Relaxed point defects in Sb2Ca3 (Pnma)

Each is one defect in a periodic cell, named by the atoms that it adds and removes. Nearby atoms may have rearranged, and its site needn't be the most stable one. Unless it was free, the lattice is the bulk crystal's, which may come from another functional.

One interstitial H atom (Ca36HSb24, charge +1), loosely relaxed in r2SCAN:
61
Lattice="0 0 11.6429 12.2209 0 0 0 13.7192 0" pbc="T T T"
Sb 8.553 1.143 0.034
Sb 3.763 3.424 0.035
Sb 3.751 8.002 0.013
Sb 3.762 12.574 0.036
Ca 10.82 3.484 0.618
Ca 10.823 8.003 0.609
Ca 10.821 12.52 0.618
H 11.734 1.147 0.699
Ca 6.704 3.445 1.478
Ca 6.681 8.002 1.454
Ca 6.704 12.557 1.479
Sb 0.093 5.737 2.204
Sb 0.093 10.269 2.204
Ca 3.446 1.14 2.302
Ca 3.344 5.731 2.302
Ca 3.345 10.27 2.303
Sb 0.211 1.142 2.377
Ca 9.438 5.745 3.534
Ca 9.438 10.261 3.534
Sb 6.25 1.143 3.618
Ca 9.416 1.143 3.583
Sb 6.213 5.726 3.604
Sb 6.214 10.276 3.604
Ca 0.562 3.601 4.401
Ca 0.573 8.002 4.373
Ca 0.561 12.402 4.403
Ca 4.733 3.436 5.161
Ca 4.732 8.001 5.2
Ca 4.736 12.566 5.16
Sb 2.309 1.139 5.618
Sb 9.858 3.442 5.819
Sb 9.86 8.006 5.831
Sb 9.855 12.564 5.818
Sb 2.408 5.731 5.871
Sb 2.406 10.267 5.873
Ca 7.512 1.143 6.473
Ca 7.516 5.713 6.463
Ca 7.514 10.29 6.464
Ca 11.675 1.141 7.265
Ca 11.675 5.729 7.339
Ca 11.675 10.275 7.34
Sb 6.015 3.409 8.034
Sb 6.05 8 8.044
Sb 6.014 12.594 8.033
Ca 2.793 3.414 8.083
Ca 2.792 12.587 8.08
Ca 2.828 7.999 8.154
Ca 8.915 3.418 9.327
Ca 8.923 8.002 9.318
Ca 8.916 12.59 9.325
Sb 12.177 3.398 9.44
Sb 12.17 8.002 9.443
Sb 12.178 12.606 9.44
Ca 5.597 1.141 10.201
Ca 5.57 5.713 10.171
Ca 5.57 10.292 10.169
Ca 1.495 1.143 11.014
Ca 1.434 5.713 11.008
Ca 1.433 10.292 11.009
Sb 8.507 5.713 11.602
Sb 8.506 10.294 11.597

One interstitial H atom (Ca36HSb24, charge -1), relaxed in r2SCAN:
61
Lattice="0 0 11.6429 12.2209 0 0 0 13.7192 0" pbc="T T T"
Sb 3.706 8.003 0.005
Sb 3.714 3.486 0.152
Sb 3.714 12.519 0.162
Ca 10.799 3.415 0.599
Ca 10.798 8.004 0.607
Ca 10.796 12.592 0.598
Ca 6.634 3.427 1.48
Ca 6.636 8.003 1.455
Ca 6.636 12.582 1.483
Sb 0.039 1.143 2.156
Sb 0.044 5.732 2.196
Sb 0.044 10.277 2.196
Ca 3.289 5.756 2.34
Ca 3.289 10.247 2.341
Ca 3.274 1.145 2.355
Ca 9.404 1.146 3.489
Ca 9.405 5.729 3.509
Ca 9.406 10.282 3.509
Sb 6.184 1.147 3.622
Sb 6.184 5.737 3.617
Sb 6.185 10.271 3.617
Ca 0.538 3.436 4.295
Ca 0.536 12.572 4.296
Ca 0.537 8.004 4.362
Ca 4.676 3.445 5.18
Ca 4.69 8.003 5.211
Ca 4.679 12.561 5.177
Sb 2.353 1.14 5.651
Sb 9.826 3.434 5.775
Sb 2.362 5.697 5.847
Sb 9.832 8.006 5.816
Sb 2.362 10.306 5.843
Sb 9.825 12.579 5.776
Ca 7.485 1.144 6.451
Ca 7.496 5.717 6.459
Ca 7.497 10.29 6.458
Ca 11.641 1.146 7.244
Ca 11.666 5.699 7.285
Ca 11.667 10.309 7.284
Sb 6.011 3.434 8.033
Sb 6.011 8.006 8.05
Sb 6.01 12.57 8.031
Ca 2.77 8.004 8.121
Ca 2.798 3.148 8.172
Ca 2.793 12.838 8.16
H 3.097 1.163 9.229
Ca 8.867 3.407 9.34
Ca 8.884 8.005 9.328
Ca 8.865 12.602 9.34
Sb 12.108 3.419 9.406
Sb 12.126 8.005 9.419
Sb 12.104 12.591 9.403
Ca 5.314 1.14 10.147
Ca 5.513 5.698 10.178
Ca 5.511 10.311 10.18
Ca 1.501 1.143 10.941
Ca 1.392 5.69 10.999
Ca 1.391 10.321 10.998
Sb 8.414 1.146 11.609
Sb 8.459 5.717 11.611
Sb 8.457 10.293 11.611
